Relaxed surfaces of Tl2Si2GaBGe2O12 (I-4)

Miller indices refer to the conventional cell with roughly a = 13.0 Å, c = 13.8 Å. A slab's termination, or an adsorbate's site, needn't be the most stable one. Unless it was free, the lattice is the bulk crystal's, which may come from another functional.

A (101) slab (8 B, 8 Ga, 16 Ge, 96 O, 16 Si and 16 Tl atoms), relaxed in r2SCAN with the first 86 atoms held:
160
Lattice="11.464 0 0 4.1411 10.6899 0 0 0 33.0932" pbc="T T F"
Ga 4.475 5.363 11.523
O 7.724 9.413 11.588
O 14.55 8.935 11.721
Tl 12.401 2.611 11.833
Tl 7.043 2.855 12.115
O 9.312 7.357 12.143
B 7.342 10.66 12.266
Si 10.104 5.986 12.565
O 4.356 6.817 12.586
O 4.251 3.957 12.668
O 5.941 10.535 12.716
O 8.891 0.07 12.837
Si 3.389 7.997 13.027
O 4.16 0.258 13.334
O 11.456 6.397 13.321
O 9.047 5.185 13.467
O 13.519 7.51 13.783
O 11.156 0.821 13.925
O 13.357 5.043 13.857
O 9.043 2.362 14.022
Si 5.005 10.369 14.013
Si 9.532 0.855 14.124
B 12.698 6.326 14.104
Tl 6.725 6.576 14.073
O 4.24 8.924 14.077
Ge 3.426 4.286 14.164
Tl 10.913 9.154 14.272
Ge 4.311 1.328 14.694
O 5.95 2.026 14.668
O 3.118 2.647 14.792
Ga 9.166 3.982 14.809
O 4.515 5.143 15.283
O 5.756 10.603 15.392
O 9.04 0.09 15.451
O 12.381 6.516 15.569
O 7.59 4.154 15.715
O 10.719 4.122 15.751
Ge 6.75 2.684 16.118
O 7.346 8.19 16.135
O 4.32 0.424 16.181
O 9.63 6.686 16.174
Ge 11.081 5.698 16.378
Ga 7.07 9.962 16.453
Tl 14.315 8.128 16.64
Tl 0.984 2.302 16.723
B 8.417 0.285 16.776
O 11.534 9.866 16.839
O 7.802 1.599 16.972
Ge 4.604 4.779 17.025
Ge 8.421 7.385 17.233
O 5.507 3.261 17.257
O 2.93 4.542 17.437
O 9.442 0.065 17.807
O 5.236 6.178 17.837
O 11.296 5.411 18.093
O 6.534 10.298 18.146
O 9.21 8.636 18.201
O 7.643 6.292 18.335
Ge 10.824 9.307 18.321
B 6.239 6.497 18.854
O 11.883 8.051 18.972
Tl 4.339 1.344 19.09
O 4.159 9.724 19.103
Si 10.236 0.094 19.198
Ga 2.521 4.461 19.215
Tl 8.531 3.875 19.255
O 6.074 7.893 19.285
Si 5.76 9.464 19.277
O 1.443 3.02 19.362
O 10.785 1.598 19.51
Ge 11.693 6.393 19.508
O 10.661 10.524 19.548
O 4.076 3.986 20
O 13.294 5.948 20.007
O 6.196 5.632 20.051
Si 11.778 2.55 20.4
O 13.531 10.282 20.465
O 10.461 6.109 20.697
O 6.298 10.104 20.685
Si 5.305 4.547 20.835
O 10.906 3.74 21.028
Ga 11.798 10.379 20.963
O 6.268 3.262 21.161
Tl 8.26 7.628 21.273
O 1.03 1.683 21.583
Tl 14.366 7.871 21.555
Tl 3.129 7.504 6.255
O 5.223 7.256 7.349
O 4.232 5.083 7.505
Tl 9.712 7.21 7.489
B 5.272 6.016 7.783
O 11.564 10.083 7.911
Ge 1.697 1.882 7.977
Tl 7.162 2.631 8.055
O 14.425 9.117 8.068
O 3.194 0.957 8.474
O 10.473 5.362 8.53
O 6.34 5.485 8.527
Ge 13.22 10.221 8.465
O 9.487 1.234 8.57
O 1.956 3.574 8.562
Ge 3.471 4.357 8.918
O 11.911 1.211 9.035
Tl 5.195 9.09 9.341
B 10.563 1.6 9.516
Ga 10.74 10.039 9.557
O 4.54 3.145 9.651
O 8.335 4.526 9.843
Si 10.016 4.532 9.786
O 5.819 0.92 9.948
Ge 4.139 1.437 9.893
O 10.472 2.984 9.856
Si 7.153 5.65 9.92
O 9.714 8.64 9.891
O 3.363 5.6 10.111
O 7.676 7.178 10.077
O 12.551 9.951 10.291
O 10.451 0.771 10.78
Si 8.584 8.215 10.975
O 10.483 5.151 11.229
O 6.268 5.258 11.193
O 3.195 1.12 11.303
Si 13.709 10.295 11.428
B 10.468 4.967 21.654
O 7.887 1.271 21.912
Si 1.619 0.243 21.996
O 11.019 9.089 21.999
O 9.09 4.84 22.102
O 4.921 5.22 22.272
Si 6.765 2.331 22.411
O 4.546 10.214 22.845
O 2.912 0.439 22.928
O 11.371 5.145 22.883
O 5.489 7.707 23.105
O 5.559 1.541 23.157
Si 5.603 6.138 23.437
Tl 9.869 0.713 23.467
O 7.484 3.247 23.519
Si 8.287 4.659 23.51
O 7.193 5.841 23.564
O 13.261 9.529 23.554
Ge 11.528 9.221 23.654
O 13.796 6.576 23.868
Ge 12.112 6.207 24.125
B 5.591 0.675 24.237
O 11.04 2.135 24.185
Ga 5.104 9.075 24.284
O 11.225 7.685 24.447
Ga 10.871 3.879 24.451
O 10.852 10.583 24.495
Ge 2.866 0.773 24.684
O 9.268 4.64 24.765
O 4.847 5.792 24.835
O 4.572 0.589 25.111
O 2.25 2.321 25.093
O 6.188 10.07 25.321
O 12.041 4.965 25.369
Ge 3.415 6.741 25.37
O 3.831 8.424 25.424
Tl 2.783 4.019 26.376

A (100) slab (8 B, 8 Ga, 16 Ge, 96 O, 16 Si and 16 Tl atoms), relaxed in r2SCAN with the first 70 atoms held:
160
Lattice="12.9576 0 0 0 13.7802 0 0 0 27.2098" pbc="T T F"
Ga 8.374 0.038 11.35
O 7.341 1.535 11.513
O 9.569 3.321 11.467
B 1.834 10.422 11.648
O 0.074 6.471 11.685
Ga 4.224 6.852 11.71
Si 7.25 10.892 11.679
B 11 3.358 11.771
Si 0.753 13.144 11.808
O 6.901 4.211 11.913
O 5.672 10.514 11.903
O 7.314 12.475 11.929
Tl 1.385 3.381 11.98
Ge 5.138 3.97 12.005
Tl 7.822 6.958 11.98
Ge 1.334 7.635 12.044
O 0.872 9.307 11.984
O 12.106 13.318 12.092
Tl 11.333 10.4 12.22
O 1.145 11.624 12.161
Ge 8.079 2.921 12.264
Ge 11.396 6.145 12.271
Tl 4.854 13.713 12.262
O 3.078 10.242 12.408
O 11.513 2.156 12.46
O 9.641 0.239 12.62
O 11.337 4.473 12.733
O 4.387 5.355 12.743
O 1.512 0.463 12.753
O 4.803 8.195 12.77
Si 4.552 9.778 12.834
O 8.181 10.156 12.798
Si 11.161 0.636 12.852
O 4.787 2.679 13.183
O 11.038 7.309 13.531
O 1.92 7.309 13.679
O 8.17 2.679 14.027
Si 1.797 0.636 14.358
O 8.155 8.195 14.44
Si 8.405 9.778 14.376
O 4.777 10.156 14.412
O 11.445 0.463 14.457
O 1.621 4.473 14.476
O 8.571 5.355 14.467
O 3.316 0.239 14.59
O 1.444 2.156 14.75
O 9.879 10.242 14.801
Ge 4.879 2.921 14.946
Ge 1.561 6.145 14.939
Tl 8.104 13.713 14.948
Tl 1.625 10.4 14.99
O 11.812 11.624 15.049
O 0.852 13.318 15.117
Tl 11.573 3.381 15.23
Ge 7.82 3.97 15.205
Tl 5.135 6.958 15.23
Ge 11.624 7.635 15.166
O 12.086 9.307 15.226
O 6.057 4.211 15.296
O 7.285 10.514 15.307
O 5.644 12.475 15.281
B 1.957 3.358 15.439
Si 12.205 13.144 15.402
O 12.884 6.471 15.525
Ga 8.734 6.852 15.5
Si 5.708 10.892 15.531
B 11.124 10.422 15.562
O 5.617 1.535 15.697
O 3.388 3.321 15.743
Ga 4.584 0.038 15.86
Tl 3.913 8.921 6.783
O 8.895 0.214 7.052
Tl 8.757 2.643 7.3
O 1.717 9.018 7.789
O 1.822 1.117 7.871
O 6.371 6.904 7.904
O 1.883 11.9 7.888
O 3.797 6.891 8.046
O 8.22 11.311 8.036
Tl 11.369 13.76 8.068
O 10.979 2.332 8.292
Si 7.768 7.471 8.321
O 8.035 8.991 8.344
Ge 8.243 13.034 8.293
Si 1.824 2.592 8.375
O 11.395 4.972 8.388
O 5.366 2.335 8.534
Tl 1.454 6.626 8.522
O 11.484 7.885 8.492
O 0.478 3.35 8.61
O 3.126 3.404 8.594
O 5.182 4.642 8.616
O 8.884 6.418 8.553
O 6.48 13.383 8.65
Si 5.062 6.246 8.747
Ge 1.424 10.421 8.703
Ge 5.227 0.697 8.901
Ge 11.271 9.511 8.875
Ga 2.123 13.357 8.895
Si 11.784 3.516 8.97
B 8.385 10.297 9.016
O 12.573 10.589 9.01
B 4.556 3.495 9.113
Ga 10.619 6.364 9.169
O 9.859 10.225 9.445
O 3.846 13.732 9.533
O 9.123 13.441 9.755
O 7.646 10.397 10.221
O 5.373 6.655 10.293
O 2.171 10.515 10.264
O 1.024 13.598 10.296
O 4.416 3.337 10.559
O 11.8 3.577 10.585
O 10.339 6.599 10.962
O 2.59 7.167 10.959
O 2.619 6.599 16.247
O 10.368 7.167 16.25
O 1.158 3.577 16.625
O 8.542 3.337 16.651
O 7.585 6.655 16.917
O 10.787 10.515 16.946
O 11.933 13.598 16.914
O 5.311 10.397 16.989
O 3.835 13.441 17.455
O 9.112 13.732 17.677
O 3.098 10.225 17.764
Ga 2.339 6.364 18.04
B 8.401 3.495 18.096
Si 1.174 3.516 18.239
B 4.573 10.297 18.194
O 0.385 10.589 18.2
Ge 7.73 0.697 18.308
Ge 1.687 9.511 18.335
Ga 10.834 13.357 18.314
Si 7.895 6.246 18.463
Ge 11.533 10.421 18.507
O 12.48 3.35 18.6
O 9.831 3.404 18.616
O 7.776 4.642 18.594
O 6.477 13.383 18.56
O 7.592 2.335 18.676
O 4.074 6.418 18.657
Tl 11.504 6.626 18.688
O 1.474 7.885 18.718
Si 11.134 2.592 18.835
O 1.563 4.972 18.821
O 1.979 2.332 18.918
Si 5.19 7.471 18.888
O 4.923 8.991 18.866
Ge 4.714 13.034 18.917
Tl 1.589 13.76 19.142
O 9.16 6.891 19.163
O 4.738 11.311 19.174
O 11.135 1.117 19.339
O 6.586 6.904 19.306
O 11.074 11.9 19.322
O 11.24 9.018 19.421
Tl 4.201 2.643 19.91
O 4.062 0.214 20.158
Tl 9.044 8.921 20.426

A (101) slab (8 B, 8 Ga, 16 Ge, 96 O, 16 Si and 16 Tl atoms), relaxed in r2SCAN with the first 87 atoms held:
160
Lattice="11.464 0 0 4.1411 10.6899 0 0 0 33.1969" pbc="T T F"
Ga 8.616 0.346 11.44
O 11.865 4.397 11.505
O 7.227 3.919 11.639
Tl 9.219 8.285 11.75
Tl 3.861 8.529 12.032
O 1.989 2.341 12.06
B 11.484 5.644 12.183
Si 2.781 0.97 12.482
O 8.497 1.801 12.504
O 10.082 5.518 12.633
O 12.534 9.631 12.585
O 5.709 5.744 12.754
Si 7.531 2.981 12.945
O 4.133 1.381 13.239
O 12.442 5.932 13.251
O 1.724 0.169 13.385
O 6.196 2.494 13.7
O 6.034 0.026 13.775
O 7.974 6.495 13.842
Si 9.146 5.353 13.931
O 5.862 8.035 13.939
B 5.375 1.309 14.022
Tl 10.866 1.56 13.99
O 8.381 3.908 13.995
Si 6.351 6.528 14.042
Ge 11.708 9.96 14.081
Tl 3.59 4.138 14.19
Ge 12.593 7.001 14.611
O 14.233 7.699 14.586
O 11.4 8.321 14.71
Ga 5.984 9.655 14.726
O 8.656 0.127 15.2
O 9.898 5.586 15.31
O 5.858 5.764 15.369
O 5.058 1.5 15.487
O 4.408 9.828 15.633
O 7.537 9.795 15.668
Ge 3.568 8.358 16.035
O 2.307 1.67 16.092
O 11.487 3.174 16.052
O 12.602 6.097 16.098
Ge 3.758 0.682 16.295
Ga 11.211 4.946 16.371
Tl 6.992 3.111 16.557
Tl 9.266 7.976 16.64
B 5.235 5.959 16.694
O 4.211 4.849 16.757
O 4.62 7.272 16.89
Ge 12.886 10.453 16.942
Ge 1.098 2.369 17.15
O 13.789 8.935 17.174
O 11.212 10.216 17.354
O 6.26 5.738 17.724
O 9.377 1.162 17.754
O 3.973 0.395 18.011
O 1.887 3.62 18.118
O 10.675 5.281 18.063
Ge 3.501 4.291 18.239
O 11.785 1.276 18.252
B 10.38 1.48 18.771
O 4.56 3.034 18.889
O 8.3 4.708 19.02
Tl 12.621 7.018 19.008
Si 7.054 5.767 19.115
Ga 10.804 10.135 19.132
O 10.215 2.876 19.202
Si 9.901 4.448 19.194
Tl 5.349 9.548 19.173
O 9.725 8.693 19.28
Ge 4.37 1.377 19.425
O 7.604 7.272 19.427
O 3.338 5.507 19.465
O 5.971 0.932 19.924
O 12.359 9.66 19.917
O 10.337 0.616 19.968
Si 8.596 8.223 20.318
O 6.208 5.265 20.382
O 3.138 1.093 20.614
O 10.439 5.088 20.602
Si 13.587 10.22 20.753
Ga 4.475 5.363 20.88
O 7.724 9.413 20.945
O 14.55 8.935 21.079
Tl 12.401 2.611 21.19
Tl 7.043 2.855 21.472
O 9.312 7.357 21.5
B 7.342 10.66 21.623
Tl 7.209 2.488 6.109
O 9.328 2.233 7.186
O 8.381 0.05 7.379
Tl 2.421 2.118 7.392
B 9.424 1.002 7.649
O 4.209 4.935 7.831
O 7.08 4.133 7.902
Ge 5.853 5.204 8.341
O 10.454 0.518 8.44
O 10.319 9.215 8.366
O 3.281 0.348 8.499
O 11.571 6.612 8.475
O 6.215 6.903 8.52
Ge 10.103 7.523 8.533
O 8.631 6.773 8.7
Ge 11.863 10.023 8.819
Tl 9.237 3.862 9.21
B 7.217 7.27 9.445
Ga 3.437 4.968 9.487
O 12.837 8.799 9.623
Si 6.851 10.209 9.707
Si 11.293 0.613 9.816
O 2.354 3.6 9.783
O 7.335 8.639 9.752
O 5.198 10.256 9.756
Ge 12.588 7.094 9.927
O 7.496 0.547 10.014
O 11.765 2.161 10.024
O 2.714 6.499 10.099
O 5.243 4.9 10.205
O 7.28 6.435 10.67
Si 1.243 3.184 10.888
O 10.394 0.202 11.08
O 3.187 0.087 11.178
O 11.454 6.795 11.198
Si 6.379 5.271 11.339
O 4.325 3.836 21.93
Si 9.867 5.883 21.924
O 4.44 6.824 21.932
O 5.905 10.613 21.996
O 8.958 0.215 22.137
Si 3.549 8.052 22.382
O 4.107 0.213 22.725
O 8.746 5.009 22.693
O 11.094 6.176 22.936
O 2.294 5.207 23.177
O 13.708 7.581 23.24
Tl 10.796 9.537 23.289
O 11.174 0.779 23.449
Ge 3.491 4.004 23.435
O 4.458 8.925 23.42
Si 5.079 10.425 23.366
Si 9.516 0.778 23.6
O 9.102 2.338 23.635
B 13.397 6.376 23.819
O 2.808 2.513 24.03
Ge 3.79 1.044 24.219
O 5.552 1.87 24.22
Ga 9.076 4.02 24.229
Tl 6.653 6.9 24.266
O 6.159 10.666 24.564
O 4.679 4.542 24.688
Ge 10.966 6.363 24.735
O 13.028 10.551 24.718
Ge 5.986 3.403 24.775
O 12.74 6.334 25.014
O 7.44 4.092 25.216
O 10.44 7.917 25.191
O 10.224 4.896 25.301
O 4.202 0.273 25.753
Ga 7.099 9.681 25.906
O 6.601 8.114 26.285
Tl 12.579 8.955 26.417

A (112) slab (8 B, 8 Ga, 16 Ge, 96 O, 16 Si and 16 Tl atoms), relaxed in r2SCAN with the first 59 atoms held:
160
Lattice="11.464 0 0 0 18.3248 0 0 0 25.2313" pbc="T T F"
O 1.955 3.712 10.728
O 10.291 3.721 10.681
O 6.427 5.479 10.743
O 10.349 14.604 10.724
O 5.386 15.518 10.694
O 5.386 8.278 10.762
O 0.336 16.915 10.906
Ge 9.928 2.047 10.956
Ge 1.125 0.161 11.091
O 0.655 8.695 11.092
O 7.746 8.951 11.079
O 10.6 10.834 11.107
Ge 10.185 16.278 11.149
Si 6.632 14.56 11.158
O 0.502 6.121 11.256
Ga 0.379 4.327 11.416
Si 5.091 11.836 11.393
B 6.344 9.075 11.529
O 5.962 10.493 11.468
O 11.38 1.305 11.639
O 5.03 3.087 11.608
O 6.083 13.11 11.666
O 3.011 15.519 11.81
Tl 1.065 13.544 11.894
Si 0.099 9.901 12.048
Tl 6.695 18.155 11.982
O 8.628 1.762 12.07
Ge 6.12 4.398 12.126
O 7.427 15.302 12.336
O 2.2 0.036 12.447
O 1.328 10.811 12.476
O 3.962 11.968 12.524
O 9.476 16.562 12.707
O 7.653 3.908 12.778
O 6.408 8.632 12.972
Tl 2.502 6.68 13.144
Tl 8.337 11.291 13.056
Ga 2.476 16.678 13.087
B 8.312 2.681 13.227
O 0.499 3.987 13.186
O 5.294 5.451 13.239
Tl 8.609 7.034 13.261
O 10.672 9.374 13.28
B 8.452 15.644 13.332
Tl 2.821 2.482 13.384
Ga 2.883 10.809 13.393
O 3.574 9.126 13.481
O 9.066 14.417 13.841
O 9.554 3.023 13.935
O 1.085 15.832 13.914
O 7.49 1.831 14.113
Ge 5.175 9.002 14.137
O 3.789 16.676 14.326
Si 10.906 3.764 14.372
Tl 4.42 13.943 14.417
O 7.828 16.494 14.367
Tl 10.096 0.17 14.54
O 11.361 12.846 14.453
O 5.306 0.467 14.589
Tl 11.166 15.454 6.797
O 1.776 7.237 6.889
Tl 0.972 0.705 7.195
Tl 2.204 9.364 7.405
O 4.578 12.697 7.563
Tl 6.898 15.29 7.587
O 10.369 17.875 7.604
O 9.162 14.928 7.729
B 1.371 6.651 7.999
Tl 5.388 10.835 8.004
O 7.452 18.05 8.034
O 4.117 0.416 8.155
O 1.757 5.346 8.349
Ga 5.899 0.524 8.362
O 5.055 6.953 8.527
O 2.128 12.331 8.484
B 0.725 12.445 8.565
O 0.047 13.566 8.552
O 7.746 7.776 8.739
Ga 6.086 8.42 8.697
O 0.124 11.17 8.682
Ge 9.119 18.181 8.707
Si 3.561 12.945 8.828
Tl 8.252 4.082 8.863
O 0.523 7.347 8.875
O 4.048 3.719 8.972
O 9.511 9.61 9.079
O 6.285 2.139 9.152
Ga 9.398 13.962 9.241
O 9.389 1.532 9.353
O 9.116 12.152 9.356
O 3.417 14.416 9.429
B 3.445 0.116 9.461
Si 10.194 11.01 9.528
O 1.964 0.532 9.56
Ge 2.755 4.723 9.606
O 3.513 17.036 9.703
Si 8.707 8.454 9.857
O 4.337 11.926 9.931
O 7.537 14.348 9.851
Ge 4.768 2.474 9.989
Ge 5.114 6.554 10.242
O 9.031 17.237 10.187
Si 0.009 7.368 10.408
O 9.825 7.425 10.441
Si 3.805 15.664 10.418
O 4.157 0.914 10.482
O 3.523 5.994 10.625
B 10.616 9.095 14.726
O 5.145 2.969 14.757
Ga 4.972 4.745 14.89
O 5.796 10.442 14.944
Si 6.161 1.789 14.997
O 11.305 7.841 14.953
O 9.084 8.883 15.033
O 2.352 11.439 15.03
O 3.197 5.118 15.134
O 10.643 5.247 15.071
Ge 10.144 13.954 15.116
O 4.836 7.688 15.237
Si 4.56 17.577 15.382
O 0.272 2.911 15.49
O 11.151 10.166 15.549
Ge 0.657 11.598 15.471
Ge 1.036 15.85 15.651
Si 11.198 6.546 15.882
Si 7.321 16.44 15.899
O 10.852 15.311 16.008
O 5.723 16.685 16.069
O 6.089 5.302 16.191
O 9.277 12.84 16.163
O 1.193 17.518 16.24
O 2.119 14.701 16.415
B 2.189 0.129 16.517
O 1.229 6.328 16.509
O 3.528 18.099 16.504
O 6.619 1.62 16.575
Si 2.614 5.44 16.613
Ge 5.469 6.845 16.635
Ga 7.647 13.333 16.614
Ge 8.373 8.714 16.656
Ge 6.023 10.695 16.719
O 7.664 15.107 16.701
O 8.039 17.72 16.68
O 1.893 1.412 16.779
O 6.12 12.481 16.774
Si 1.011 2.792 16.977
O 9.945 6.711 16.997
O 6.937 7.727 17.082
O 7.738 10.297 17.078
O 0.812 12.261 17.102
O 2.137 4.005 17.217
Tl 2.591 9.247 17.327
Si 7.723 0.799 17.375
O 3.808 6.38 17.365
O 9.769 8.049 17.601
O 4.794 9.971 17.614
Ge 1.793 13.56 17.823
O 11.436 2.711 18.138
O 8.43 1.31 18.618
Tl 9.718 3.337 19.463

A (211) slab (8 B, 8 Ga, 16 Ge, 96 O, 16 Si and 16 Tl atoms), relaxed in r2SCAN with the first 68 atoms held:
160
Lattice="11.464 0 0 0.9593 18.8911 0 0 0 26.8337" pbc="T T F"
Tl 9.266 0.402 11.157
O 4.408 2.509 11.21
O 7.537 2.463 11.225
O 10.337 6.382 11.213
O 4.097 11.345 11.16
O 1.334 3.582 11.33
B 4.161 9.868 11.473
Si 10.861 14.96 11.606
O 9.259 15.273 11.586
O 2.759 9.535 11.8
O 9.85 9.67 12.017
O 2.325 0.965 12.099
O 1.058 7.459 12.175
Si 8.014 16.143 12.198
O 9.199 4.628 12.264
Tl 1.896 12.372 12.418
O 4.297 15.743 12.37
Tl 7.731 7.561 12.458
O 5.119 9.584 12.542
Ge 7.899 3.515 12.555
Ge 1.422 2.396 12.657
Tl 2.117 17.279 12.729
Si 1.823 8.743 12.841
Tl 8.002 12.442 12.784
O 11.212 1.985 12.895
O 6.448 4.473 12.873
O 7.168 15.075 13.044
O 11.399 14.811 13.146
O 8.563 17.29 13.219
O 0.651 9.776 13.335
Si 10.492 9.705 13.525
Ga 5.434 14.91 13.524
O 4.164 5.795 13.59
O 5.211 13.121 13.813
O 10.684 18.595 13.802
O 8.114 2.409 13.898
Tl 11.133 5.489 13.996
Tl 5.349 0.498 14.136
O 2.054 3.202 14.059
Ge 5.239 4.549 14.139
O 2.575 8.256 14.152
O 10.003 11.062 14.189
O 9.999 8.38 14.292
Ge 5.27 9.831 14.254
Ga 10.804 1.026 14.394
O 4.462 3.052 14.547
Si 9.555 17.669 14.466
O 6.91 10.448 14.581
Si 11.063 14.93 14.738
O 0.895 0.222 14.837
Ga 3.888 7.171 14.751
O 8.352 6.895 15.037
O 4.078 10.925 14.999
B 3.057 2.97 15.099
O 5.279 8.305 15.09
O 10.006 13.785 15.119
O 10.272 16.328 15.058
O 5.315 15.639 15.172
Ge 4.385 12.658 15.274
O 2.852 13.467 15.386
B 9.376 7.887 15.537
O 4.046 17.905 15.481
Ge 8.511 2.553 15.614
O 6.028 5.149 15.602
O 0.951 14.908 15.599
O 8.684 18.386 15.604
O 3.014 1.623 15.704
Ga 10.125 12.072 15.68
Tl 1.552 8.037 7.748
O 6.118 8.78 8.184
O 1.647 15.108 8.186
O 1.053 18.112 8.236
O 3.759 7.398 8.43
O 1.198 3.763 8.511
O 3.687 12.79 8.646
Si 4.975 8.089 9.136
Ga 6.981 9.997 9.142
Ge 2.266 13.749 9.052
O 2.637 1.018 9.245
Ge 1 0.251 9.333
O 6.144 4.267 9.322
O 6.355 11.648 9.261
Ga 1.276 16.556 9.288
O 1.039 12.533 9.415
Tl 2.946 5.054 9.463
O 1.109 6.555 9.638
O 8.63 9.615 9.702
Si 6.84 5.621 9.753
O 11.394 1.546 9.903
Ge 0.292 3.342 9.876
O 5.947 6.886 9.891
Ge 4.868 12.27 9.902
O 5.058 16.604 9.902
O 10.209 4.135 10.122
O 11.147 8.658 10.093
O 10.629 11.289 10.06
B 11.342 12.447 10.138
O 8.301 5.63 10.234
O 4.72 9.195 10.289
Si 10.06 9.812 10.42
O 2.33 17.733 10.366
O 2.772 14.617 10.53
Ga 5.949 2.99 10.569
O 5.463 13.802 10.58
B 5.945 17.383 10.61
Ge 4.424 15.191 10.747
O 11.617 16.023 10.69
Ge 3.48 1.047 10.776
Si 11.676 7.215 10.755
B 9.653 5.145 10.929
O 5.714 18.713 10.896
O 10.949 13.425 11.013
O 7.151 16.875 11.038
O 10.066 1.866 15.827
Si 2.121 0.305 15.865
O 8.667 4.255 16.01
O 2.901 3.979 16.131
Ge 7.614 5.699 16.117
Ge 7.677 10.224 16.181
Si 4.539 16.522 16.201
O 10.42 7.171 16.302
O 3.319 6.612 16.409
O 8.81 8.931 16.36
O 7.297 1.655 16.535
B 2.673 14.405 16.467
B 7.203 0.272 16.621
O 8.574 11.721 16.566
O 11.622 12.105 16.703
O 5.427 12.843 16.662
O 3.245 15.63 16.657
O 0.919 5.563 16.901
Si 2.593 5.288 17.007
Ge 11.859 13.783 17.12
Si 10.998 6.158 17.341
Tl 2.493 10.274 17.348
O 1.672 0.144 17.429
O 6.436 10.207 17.403
O 5.456 16.846 17.478
O 2.043 13.921 17.646
O 7.482 18.578 17.607
O 7.443 6.224 17.747
Ge 5.649 11.709 18.024
O 10.516 14.349 18.105
Tl 5.091 7.454 18.17
Tl 8.564 13.409 18.214
O 4.153 0.388 18.32
Tl 4.641 3.095 18.288
Si 6.149 18.016 18.4
O 2.975 5.113 18.541
O 10.285 5.779 18.658
O 4.184 11.203 18.703
Si 2.577 0.566 18.793
Tl 1.508 16.976 18.766
O 6.836 12.599 19.029
O 2.449 2.107 19.161
Ga 8.43 6.176 19.446
O 6.473 17.51 19.848
O 3.138 18.312 19.856
Tl 1.422 4.008 20.082
Tl 4.824 17.32 21.429

A (211) slab (8 B, 8 Ga, 16 Ge, 96 O, 16 Si and 16 Tl atoms), relaxed in r2SCAN with the first 68 atoms held:
160
Lattice="11.464 0 0 0.9593 18.8911 0 0 0 26.8337" pbc="T T F"
Tl 9.266 0.402 11.157
O 4.408 2.509 11.21
O 7.537 2.463 11.225
O 10.337 6.382 11.213
O 4.097 11.345 11.16
O 1.334 3.582 11.33
B 4.161 9.868 11.473
Si 10.861 14.96 11.606
O 9.259 15.273 11.586
O 2.759 9.535 11.8
O 9.85 9.67 12.017
O 2.325 0.965 12.099
O 1.058 7.459 12.175
Si 8.014 16.143 12.198
O 9.199 4.628 12.264
Tl 1.896 12.372 12.418
O 4.297 15.743 12.37
Tl 7.731 7.561 12.458
O 5.119 9.584 12.542
Ge 7.899 3.515 12.555
Ge 1.422 2.396 12.657
Tl 2.117 17.279 12.729
Si 1.823 8.743 12.841
Tl 8.002 12.442 12.784
O 11.212 1.985 12.895
O 6.448 4.473 12.873
O 7.168 15.075 13.044
O 11.399 14.811 13.146
O 8.563 17.29 13.219
O 0.651 9.776 13.335
Si 10.492 9.705 13.525
Ga 5.434 14.91 13.524
O 4.164 5.795 13.59
O 5.211 13.121 13.813
O 10.684 18.595 13.802
O 8.114 2.409 13.898
Tl 11.133 5.489 13.996
Tl 5.349 0.498 14.136
O 2.054 3.202 14.059
Ge 5.239 4.549 14.139
O 2.575 8.256 14.152
O 10.003 11.062 14.189
O 9.999 8.38 14.292
Ge 5.27 9.831 14.254
Ga 10.804 1.026 14.394
O 4.462 3.052 14.547
Si 9.555 17.669 14.466
O 6.91 10.448 14.581
Si 11.063 14.93 14.738
O 0.895 0.222 14.837
Ga 3.888 7.171 14.751
O 8.352 6.895 15.037
O 4.078 10.925 14.999
B 3.057 2.97 15.099
O 5.279 8.305 15.09
O 10.006 13.785 15.119
O 10.272 16.328 15.058
O 5.315 15.639 15.172
Ge 4.385 12.658 15.274
O 2.852 13.467 15.386
B 9.376 7.887 15.537
O 4.046 17.905 15.481
Ge 8.511 2.553 15.614
O 6.028 5.149 15.602
O 0.951 14.908 15.599
O 8.684 18.386 15.604
O 3.014 1.623 15.704
Ga 10.125 12.072 15.68
Tl 1.57 8.111 7.787
O 6.117 8.769 8.189
O 1.647 15.109 8.184
O 1.054 18.112 8.232
O 3.765 7.375 8.447
O 1.205 3.779 8.518
O 3.682 12.787 8.644
Si 4.98 8.08 9.148
Ga 6.978 9.997 9.14
Ge 2.264 13.749 9.05
O 2.637 1.023 9.245
O 6.345 11.645 9.247
Ge 1.002 0.25 9.327
O 6.129 4.272 9.331
Ga 1.275 16.556 9.287
O 1.035 12.533 9.409
Tl 2.925 5.08 9.454
O 1.109 6.573 9.633
O 8.626 9.615 9.702
Si 6.84 5.618 9.763
O 11.395 1.55 9.887
Ge 0.294 3.34 9.88
O 5.952 6.887 9.909
Ge 4.864 12.271 9.899
O 5.058 16.604 9.902
O 10.213 4.136 10.121
O 11.143 8.661 10.093
O 10.626 11.29 10.056
B 11.34 12.448 10.135
O 8.304 5.622 10.229
O 4.714 9.193 10.287
Si 10.055 9.817 10.421
O 2.33 17.735 10.363
O 2.771 14.618 10.527
Ga 5.95 2.986 10.573
O 5.462 13.802 10.574
B 5.946 17.382 10.608
Ge 4.424 15.191 10.748
O 11.615 16.023 10.687
Ge 3.48 1.046 10.777
Si 11.672 7.221 10.758
B 9.654 5.144 10.931
O 5.716 18.715 10.89
O 10.949 13.426 11.01
O 7.152 16.876 11.037
O 10.069 1.872 15.823
Si 2.121 0.304 15.867
O 8.667 4.255 16.01
O 2.904 3.982 16.126
Ge 7.613 5.698 16.114
Ge 7.68 10.228 16.181
Si 4.536 16.52 16.202
O 10.42 7.17 16.3
O 3.321 6.613 16.41
O 8.809 8.928 16.359
O 7.298 1.656 16.534
B 2.663 14.408 16.462
B 7.201 0.272 16.621
O 8.572 11.719 16.564
O 11.63 12.108 16.692
O 5.418 12.829 16.67
O 3.239 15.633 16.652
O 0.919 5.563 16.887
Si 2.596 5.288 17.007
Ge 11.854 13.785 17.135
Si 11.001 6.156 17.334
Tl 2.427 10.275 17.297
O 1.668 0.145 17.428
O 6.425 10.186 17.388
O 5.452 16.845 17.479
O 2.046 13.919 17.644
O 7.477 18.578 17.603
O 7.451 6.235 17.742
Ge 5.62 11.68 18.026
Tl 5.126 7.59 18.112
O 10.53 14.363 18.114
Tl 8.502 13.449 18.207
O 4.149 0.389 18.316
Tl 4.63 3.108 18.319
Si 6.144 18.017 18.399
O 2.951 5.098 18.544
O 10.288 5.771 18.651
O 4.147 11.131 18.656
Si 2.574 0.563 18.793
Tl 1.511 16.956 18.773
O 6.787 12.546 19.052
O 2.445 2.103 19.166
Ga 8.441 6.172 19.42
O 6.471 17.516 19.848
O 3.139 18.309 19.857
Tl 1.393 3.997 20.071
Tl 4.832 17.352 21.442
